Relaxed structures: Fdd2 TiP2S6(110) on Pn-3m Ag2O(100)

1 cell of TiP2S6(110) on 6 of Ag2O(100), with [1-10] along [011]; the film is strained by −0.5% and −4.8% in the plane and +1.4% along its normal. The learned potential PET-MAD placed the film on the substrate, for up to three pairs of terminations. DFT then relaxed up to 6 Å on each side of the interface, with the rest of the substrate held and the rest of the film rigid, and the same atoms of each slab alone.

The interface (120 Ag, 60 O, 24 P, 72 S and 12 Ti atoms), relaxed in r2SCAN+rVV10:
288
Lattice="4.7286 4.7286 0 -14.1857 14.1857 0 0 0 56" pbc="T T F"
Ag -1.149 1.167 7.048
Ag -5.878 5.896 7.048
Ag -1.149 5.896 7.048
Ag -10.606 10.624 7.048
Ag -5.878 10.624 7.048
Ag -10.606 15.353 7.048
O -2.673 2.689 7.275
O 2.055 2.689 7.275
O -7.402 7.417 7.275
O -2.673 7.417 7.275
O -12.13 12.146 7.275
O -7.402 12.146 7.275
Ag 1.121 1.397 8.546
Ag -1.383 3.624 8.546
Ag 3.346 3.624 8.546
Ag -3.608 6.126 8.546
Ag 1.121 6.126 8.546
Ag -6.111 8.352 8.546
Ag -1.383 8.352 8.546
Ag -8.336 10.854 8.546
Ag -3.608 10.854 8.546
Ag -10.84 13.081 8.546
Ag -6.111 13.081 8.546
Ag -8.336 15.583 8.546
O 0.004 0.011 9.635
O -4.724 4.739 9.635
O 0.004 4.739 9.635
O -9.453 9.468 9.635
O -4.724 9.468 9.635
O -9.453 14.197 9.635
Ag -3.552 3.559 10.85
Ag 1.177 3.559 10.85
Ag -8.28 8.288 10.85
Ag -3.552 8.288 10.85
Ag -13.009 13.016 10.85
Ag -8.28 13.016 10.85
Ag -1.169 1.176 10.865
Ag -5.897 5.904 10.865
Ag -1.169 5.904 10.865
Ag -10.626 10.633 10.865
Ag -5.897 10.633 10.865
Ag -10.626 15.361 10.865
O -2.364 2.364 12.044
O 2.364 2.364 12.044
O -7.093 7.093 12.044
O -2.364 7.093 12.044
O -11.821 11.821 12.044
O -7.093 11.821 12.044
Ag 1.182 1.182 13.226
Ag -1.182 3.546 13.226
Ag 3.546 3.546 13.226
Ag -3.546 5.911 13.226
Ag 1.182 5.911 13.226
Ag -5.911 8.275 13.226
Ag -1.182 8.275 13.226
Ag -8.275 10.639 13.226
Ag -3.546 10.639 13.226
Ag -10.639 13.003 13.226
Ag -5.911 13.003 13.226
Ag -8.275 15.368 13.226
O 0 0 14.409
O -4.729 4.729 14.409
O 0 4.729 14.409
O -9.457 9.457 14.409
O -4.729 9.457 14.409
O -9.457 14.186 14.409
Ag -1.182 1.182 15.591
Ag -3.546 3.546 15.591
Ag 1.182 3.546 15.591
Ag -5.911 5.911 15.591
Ag -1.182 5.911 15.591
Ag -8.275 8.275 15.591
Ag -3.546 8.275 15.591
Ag -10.639 10.639 15.591
Ag -5.911 10.639 15.591
Ag -13.004 13.004 15.591
Ag -8.275 13.004 15.591
Ag -10.639 15.368 15.591
O -2.364 2.364 16.773
O 2.364 2.364 16.773
O -7.093 7.093 16.773
O -2.364 7.093 16.773
O -11.821 11.821 16.773
O -7.093 11.821 16.773
Ag 1.182 1.182 17.955
Ag -1.182 3.546 17.955
Ag 3.546 3.546 17.955
Ag -3.546 5.911 17.955
Ag 1.182 5.911 17.955
Ag -5.911 8.275 17.955
Ag -1.182 8.275 17.955
Ag -8.275 10.639 17.955
Ag -3.546 10.639 17.955
Ag -10.639 13.003 17.955
Ag -5.911 13.003 17.955
Ag -8.275 15.368 17.955
O 0 0 19.137
O -4.729 4.729 19.137
O 0 4.729 19.137
O -9.457 9.457 19.137
O -4.729 9.457 19.137
O -9.457 14.186 19.137
Ag -1.182 1.182 20.319
Ag -3.546 3.546 20.319
Ag 1.182 3.546 20.319
Ag -5.911 5.911 20.319
Ag -1.182 5.911 20.319
Ag -8.275 8.275 20.319
Ag -3.546 8.275 20.319
Ag -10.639 10.639 20.319
Ag -5.911 10.639 20.319
Ag -13.004 13.004 20.319
Ag -8.275 13.004 20.319
Ag -10.639 15.368 20.319
O -2.364 2.364 21.502
O 2.364 2.364 21.502
O -7.093 7.093 21.502
O -2.364 7.093 21.502
O -11.821 11.821 21.502
O -7.093 11.821 21.502
Ag 1.182 1.182 22.684
Ag -1.182 3.546 22.684
Ag 3.546 3.546 22.684
Ag -3.546 5.911 22.684
Ag 1.182 5.911 22.684
Ag -5.911 8.275 22.684
Ag -1.182 8.275 22.684
Ag -8.275 10.639 22.684
Ag -3.546 10.639 22.684
Ag -10.639 13.003 22.684
Ag -5.911 13.003 22.684
Ag -8.275 15.368 22.684
O 0 0 23.866
O -4.729 4.729 23.866
O 0 4.729 23.866
O -9.457 9.457 23.866
O -4.729 9.457 23.866
O -9.457 14.186 23.866
Ag -3.611 12.795 24.93
Ag -12.951 12.964 24.918
Ag -3.5 8.296 25.041
Ag -6.197 10.333 24.985
Ag -1.269 10.555 25.026
Ag -8.455 12.797 25.004
Ag -5.968 15.334 24.997
Ag -10.567 15.624 24.956
Ag -1.058 1.316 25.072
Ag -3.409 3.628 25.077
Ag 1.354 3.8 25.093
Ag -1.162 5.993 25.062
O -7.612 11.289 26.109
O -2.473 11.671 26.225
O -11.794 11.835 26.176
O -2.12 2.558 26.316
O 2.715 2.823 26.273
O -2.294 7.244 26.307
Ag -10.922 13.494 27.018
Ag -5.326 7.792 27.104
Ag -8.807 9.819 27.142
Ag -5.983 12.217 27.094
Ag -3.753 10.313 27.202
Ag -8.628 15.735 27.206
Ag -0.764 8.321 27.319
Ag 1.306 1.75 27.383
Ag -3.224 5.717 27.44
Ag -0.986 3.867 27.521
Ag 3.862 4.126 27.458
Ag 1.275 6.234 27.568
Ag -8.438 13.052 28.118
O -9.998 14.77 28.324
O -3.847 4.068 28.515
O -4.825 13.117 28.532
O 0.161 0.665 28.682
O -0.002 5.158 28.872
O -4.972 9.72 28.869
Ag 1.709 3.825 29.17
Ag -7.669 7.694 29.156
S -7.682 10.912 29.303
Ag -12.155 14.143 29.52
Ag -1.392 6.608 29.555
S -5.456 6.912 29.655
P -4.543 8.711 29.927
S -6.316 14.111 29.911
S -2.542 8.632 30.174
S -8.671 16.663 30.428
Ag -3.781 3.814 30.564
S -10.006 13.365 30.564
Ti -7.68 12.284 30.912
P -7.236 15.364 31.255
P -5.374 9.588 31.91
S -5.582 11.611 31.947
P -10.519 12.123 32.069
S -7.014 8.486 32.494
S 0.854 4.762 32.707
S 4.339 5.018 32.742
Ti -9.037 16.887 32.666
S -3.203 3.275 32.845
S -8.905 11.162 32.753
S -11.324 16.271 32.887
S -5.356 5.774 32.972
S -1.661 6.752 33.024
S -8.046 14.683 33.017
P 2.654 4.067 33.3
S -3.986 9.172 33.323
S -11.706 13.09 33.437
P -4.08 4.679 34.055
Ti -5.635 7.8 34.339
Ti 0.283 6.469 34.415
P -2.567 6.119 34.732
P 2.592 4.149 35.515
S -2.425 11.049 35.727
S -3.646 7.435 35.789
S 0.02 8.5 35.759
S -1.168 5.233 35.88
S 1.271 2.692 35.975
S 2.058 6.04 36.001
S -6.153 9.433 36.035
S -4.761 13.372 35.989
S -8.726 11.854 36.102
S -10.899 14.367 36.195
S -7.251 15.431 36.225
S -9.813 17.861 36.293
P -7.61 8.112 36.498
P -9.592 13.243 37.252
Ti -9.993 10.379 37.59
Ti -11.184 16.308 37.597
P -8.118 14.731 37.911
P -7.705 8.037 38.701
S -10.277 12.388 38.946
S -12.723 14.937 38.914
S -9.215 16.052 38.975
S -6.737 13.85 39.066
S -0.873 3.074 39.176
S 2.464 3.864 39.222
S -8.239 9.928 39.187
S -4.298 11.309 39.162
S -0.109 6.285 39.288
S -3.363 5.133 39.411
S -2.282 8.798 39.382
S -5.925 7.564 39.48
P 1.007 2.543 39.684
P -0.975 7.674 40.438
Ti -1.376 4.81 40.776
Ti -2.567 10.739 40.783
P -4.23 4.434 41.097
P 0.912 2.468 41.888
S -1.661 6.819 42.132
S -4.106 9.368 42.1
S -5.327 5.754 42.162
S -0.41 1.011 42.349
S -2.849 3.552 42.253
S 0.378 4.359 42.374
S -6.442 11.691 42.362
S -3.105 12.481 42.408
S -5.678 14.902 42.475
S -12.58 12.686 42.568
S -8.932 13.75 42.598
S -11.494 16.18 42.666
P -4.562 11.16 42.871
P -11.28 11.576 43.615
Ti -6.963 13.45 43.947
Ti -12.929 14.636 44.029
P -9.808 13.061 44.302
P -4.461 11.201 45.084
S -9.706 17.858 45.103
S -7.238 15.427 45.302
S -8.393 12.192 45.445
S -10.927 14.328 45.393
S -2.491 10.935 45.511
S -4.056 6.655 45.634
S -5.125 13.009 45.596
S 0.632 2.007 45.704
S -0.88 7.976 45.779
S -5.425 9.544 45.764
S -1.813 4.162 45.887
S 2.058 5.719 45.902
Ti -3.196 8.8 46.215
P 4.029 5.269 46.26
P -2.821 5.571 46.864
P -1.403 7.14 47.545
Ti 1.881 7.416 47.554
P 4.239 4.765 48.445
S -3.692 4.808 48.497
S -2.716 8.462 48.458
S -0.002 6.321 48.71
S 2.92 3.401 48.799
S -12.797 14.21 48.873
S -1.3 2.062 48.976

The strained slab of Fdd2 TiP2S6(110) alone (24 P, 72 S and 12 Ti atoms), relaxed in r2SCAN+rVV10:
108
Lattice="4.7286 4.7286 0 -14.1857 14.1857 0 0 0 33.6" pbc="T T F"
S -7.224 10.336 7.013
S -5.187 7.614 7.12
S -3.778 10.802 7.162
S -6.75 13.76 7.214
P -5.133 9.489 7.548
S -9.959 12.74 7.485
S -8.866 16.487 7.537
Ti -7.824 11.892 8.411
P -7.515 15.158 8.408
P -10.697 11.831 9.109
P -5.658 9.725 9.719
Ti -9.187 16.91 9.789
S -6.132 11.707 10.043
S -9.287 10.844 10.1
S 4.264 4.965 10.214
S -8.364 14.596 10.176
S -7.125 8.391 10.265
S 0.804 4.696 10.393
S -11.806 13.053 10.364
S -3.151 3.224 10.532
S -11.312 16.233 10.529
S -5.295 5.764 10.602
S -1.636 6.787 10.668
P 2.603 4.03 10.927
S -4.07 9.27 10.878
P -4.009 4.649 11.67
Ti 0.321 6.529 12.04
Ti -5.593 7.77 11.962
P -2.528 6.113 12.363
P 2.628 4.143 13.139
S -3.61 7.429 13.413
S 0.056 8.494 13.383
S -2.39 11.043 13.351
S -1.133 5.227 13.504
S 1.306 2.686 13.6
S 2.094 6.034 13.625
S -4.725 13.366 13.613
S -6.117 9.427 13.659
S -8.69 11.849 13.726
S -10.863 14.361 13.819
S -7.216 15.425 13.849
S -9.778 17.856 13.917
P -7.574 8.106 14.122
P -9.556 13.237 14.876
Ti -9.957 10.374 15.214
Ti -11.148 16.302 15.221
P -8.083 14.726 15.535
P -7.67 8.031 16.325
S -12.687 14.931 16.538
S -10.242 12.383 16.57
S -9.179 16.046 16.599
S -6.702 13.844 16.69
S -0.837 3.069 16.8
S 2.499 3.858 16.846
S -8.204 9.922 16.811
S -4.263 11.303 16.786
S -0.073 6.28 16.912
S -3.327 5.127 17.035
S -2.247 8.792 17.006
S -5.889 7.558 17.104
P 1.043 2.537 17.308
P -0.94 7.668 18.062
Ti -1.341 4.805 18.4
Ti -2.531 10.733 18.407
P -4.195 4.428 18.721
P 0.947 2.462 19.512
S -4.07 9.362 19.724
S -5.291 5.748 19.786
S -1.625 6.814 19.756
S -2.814 3.546 19.877
S -0.375 1.006 19.973
S 0.413 4.354 19.998
S -6.406 11.685 19.986
S -3.07 12.475 20.032
S -5.642 14.896 20.099
S -12.544 12.68 20.192
S -8.896 13.744 20.222
S -11.458 16.175 20.29
P -4.526 11.154 20.495
P -11.244 11.57 21.239
Ti -6.927 13.444 21.571
Ti -12.893 14.63 21.653
P -9.772 13.056 21.926
P -4.426 11.196 22.708
S -9.67 17.853 22.727
S -7.203 15.421 22.926
S -10.892 14.322 23.017
S -2.456 10.929 23.135
S -8.358 12.186 23.069
S -5.09 13.003 23.22
S 0.667 2.002 23.328
S -4.02 6.649 23.258
S -0.845 7.97 23.403
S -5.389 9.539 23.388
S -1.778 4.156 23.511
S 2.093 5.713 23.526
Ti -3.161 8.795 23.839
P 4.065 5.263 23.884
P -2.786 5.565 24.488
P -1.368 7.135 25.169
Ti 1.916 7.41 25.178
S -3.656 4.803 26.121
P 4.275 4.759 26.069
S -2.681 8.457 26.082
S 0.034 6.316 26.334
S 2.955 3.396 26.423
S -12.762 14.205 26.497
S -1.264 2.056 26.6
